Relaxed structures from a DFT study of the aqueous cleavage of the Si-O bond of Si(OH)F2-OSiH3 (a cluster model of SiO2) by F⁻; 6 further explicit waters

They can include metastable forms and fragments. Learned potentials proposed many of the starting structures.

The reactants' complex (3 F, 16 H, 8 O and 2 Si atoms, charge -1, singlet), relaxed in B3LYP-D4 in a continuum of water:
29
pbc="F F F"
O -0.569 -1.421 -0.803
Si -0.212 -0.851 -2.242
F 1.377 -0.708 -2.404
F -0.581 -1.949 -3.354
O -0.923 0.524 -2.641
Si -0.899 2.048 -3.286
F -1.924 -0.346 0.872
O 0.28 -3.02 3.118
O 2.071 0.125 1.566
O -0.29 -0.352 2.987
O 1.109 1.873 -0.364
O -1.429 2.204 0.595
O 1.57 -2.503 0.682
H -1.175 -0.936 -0.08
H -1.488 2.983 -2.305
H -1.719 2.031 -4.519
H 0.492 2.434 -3.608
H 0.87 -3.183 3.87
H 0.189 2.055 -0.042
H 0.047 -2.057 3.176
H 2.004 -0.782 1.189
H -0.941 -0.352 2.242
H 0.557 -0.093 2.554
H 1.56 2.729 -0.331
H 1.769 0.731 0.849
H -2.02 2.573 -0.077
H -1.696 1.251 0.685
H 1.169 -2.792 1.534
H 0.803 -2.218 0.141

The products' complex (3 F, 16 H, 8 O and 2 Si atoms, charge -1, singlet), relaxed in B3LYP-D4 in a continuum of water:
29
pbc="F F F"
O 0.87 1.202 0.605
Si 0.335 0.718 2.11
F -1.114 1.599 1.947
F 1.816 -0.13 2.327
O -0.897 2.285 -1.239
Si -0.474 3.487 -2.291
F 0.719 1.635 3.422
O 0.434 -3.042 -0.318
O -0.557 -0.678 2.34
O -1.085 -0.215 -2.06
O 1.177 -2.9 2.336
O -1.953 -1.596 0.177
O 1.555 -0.665 -1.244
H 1.836 -2.184 2.347
H 0.809 3.178 -2.975
H -1.521 3.689 -3.326
H -0.322 4.721 -1.487
H -0.019 -1.491 2.461
H -0.477 -2.699 -0.202
H -1.032 1.353 -1.594
H -2.855 -1.877 0.389
H -1.496 -0.693 -1.302
H -0.129 -0.429 -1.973
H 0.971 -3.026 1.376
H 0.922 -2.271 -0.684
H 2.405 -0.488 -1.674
H -1.577 -1.212 1.009
H 0.215 1.704 0.069
H 1.443 0.028 -0.544

An intermediate (3 F, 16 H, 8 O and 2 Si atoms, charge -1, singlet), relaxed in B3LYP-D4 in a continuum of water:
29
pbc="F F F"
O 0.38 -1.952 0.097
Si 1.78 -1.192 -0.361
F 1.762 -2.073 -1.831
F 3.244 -1.857 -0.022
O 1.762 0.252 -1.21
Si 1.96 0.534 -2.834
F 1.878 -0.335 1.123
O -2.37 0.981 -0.205
O -0.677 -1.703 2.576
O -1.816 -1.386 -1.414
O 0.723 1.92 2.295
O 0.05 2.356 -0.345
O -1.809 0.765 2.52
H -2.48 -2.078 -1.278
H 3.225 -0.055 -3.332
H 0.815 0.022 -3.622
H 2.023 2.007 -2.985
H -3.187 1.361 -0.562
H -0.942 1.234 2.542
H -2.246 0.111 -0.67
H -1.363 -2.378 2.691
H 0.668 1.64 -0.6
H -1.027 -1.676 -0.891
H 1.206 1.101 2.072
H 0.047 -1.799 1.02
H -0.834 1.923 -0.349
H 0.484 2.26 1.399
H -2.098 0.851 1.583
H -1.159 -0.834 2.592

An intermediate (3 F, 16 H, 8 O and 2 Si atoms, charge -1, singlet), relaxed in B3LYP-D4 in a continuum of water:
29
pbc="F F F"
O -1.559 1.741 0.663
Si -0.758 1.267 -0.804
F -2.157 1.655 -1.705
F -0.092 2.804 -1.117
O 0.653 0.767 0.099
Si 1.95 1.669 0.525
F -0.068 0.657 -2.263
O 1.957 -1.026 -2.705
O -0.064 -2.543 -1.653
O -1.5 -1.497 1.875
O 1.072 -1.869 0.868
O -1.063 0.916 3.13
O -1.477 -0.49 -0.603
H -2.457 2.063 0.509
H 2.75 2.113 -0.647
H 1.586 2.866 1.326
H 2.821 0.806 1.365
H 2.649 -0.973 -2.028
H -1.574 -0.806 0.345
H -0.455 -3.223 -2.222
H 0.698 -2.158 -2.151
H -1.399 -0.703 2.454
H -0.574 -1.788 1.708
H 0.954 -0.932 0.582
H 1.342 -0.287 -2.499
H -1.251 1.3 2.226
H 0.765 -2.372 0.09
H -1.76 1.261 3.707
H -0.991 -1.219 -1.077

An intermediate (3 F, 16 H, 8 O and 2 Si atoms, charge -1, singlet), relaxed in B3LYP-D4 in a continuum of water:
29
pbc="F F F"
O 0.029 2.129 -1.158
Si -0.548 1.778 0.48
F -2.101 2.412 0.05
F -0.052 3.341 1.015
O -1.107 0.127 0.007
Si -2.36 -0.227 -0.997
F -1.142 1.47 2.065
O 0.996 0.441 -2.944
O 2.206 -0.73 -0.752
O 1.195 -0.516 2.987
O -0.458 -1.793 1.495
O 1.14 -3.062 -0.053
O 1.036 1.092 0.905
H -0.551 2.762 -1.6
H -2.309 0.535 -2.268
H -2.248 -1.675 -1.318
H -3.685 -0.011 -0.363
H 0.266 -0.059 -3.338
H 0.568 1.068 -2.286
H 1.849 -0.435 -1.622
H 1.785 -0.092 -0.116
H 0.165 -1.385 2.197
H 0.802 -0.125 3.782
H -0.739 -0.979 0.89
H 0.135 -2.381 0.897
H 0.691 -3.459 -0.816
H 1.578 -2.227 -0.399
H 1.693 1.798 0.977
H 1.165 0.202 2.283

An intermediate (3 F, 16 H, 8 O and 2 Si atoms, charge -1, singlet), relaxed in B3LYP-D4 in a continuum of water:
29
pbc="F F F"
O 1.247 1.08 0.457
Si -0.236 1.915 0.17
F 0.166 1.978 -1.498
F 0.376 3.475 0.396
O -1.084 0.177 -0.283
Si -2.597 0.009 -0.989
F -1.785 2.53 -0.231
O 0.723 0.057 -3.319
O 2.526 -0.569 -1.245
O -0.142 -0.436 3.338
O -0.356 -1.874 1.028
O 1.903 -2.92 -0.089
O -0.717 1.702 1.83
H 1.386 0.844 1.383
H -2.635 0.75 -2.264
H -2.751 -1.442 -1.249
H -3.68 0.452 -0.083
H -0.011 -0.571 -3.397
H 0.406 0.742 -2.691
H 1.982 -0.486 -2.058
H 2.078 0.052 -0.61
H -0.165 -1.485 1.917
H -0.352 0.394 2.828
H -0.727 -0.65 0.227
H 0.488 -2.274 0.698
H 2.203 -2.082 -0.538
H 2.614 -3.148 0.528
H -1.592 2.064 2.021
H 0.734 -0.285 3.723
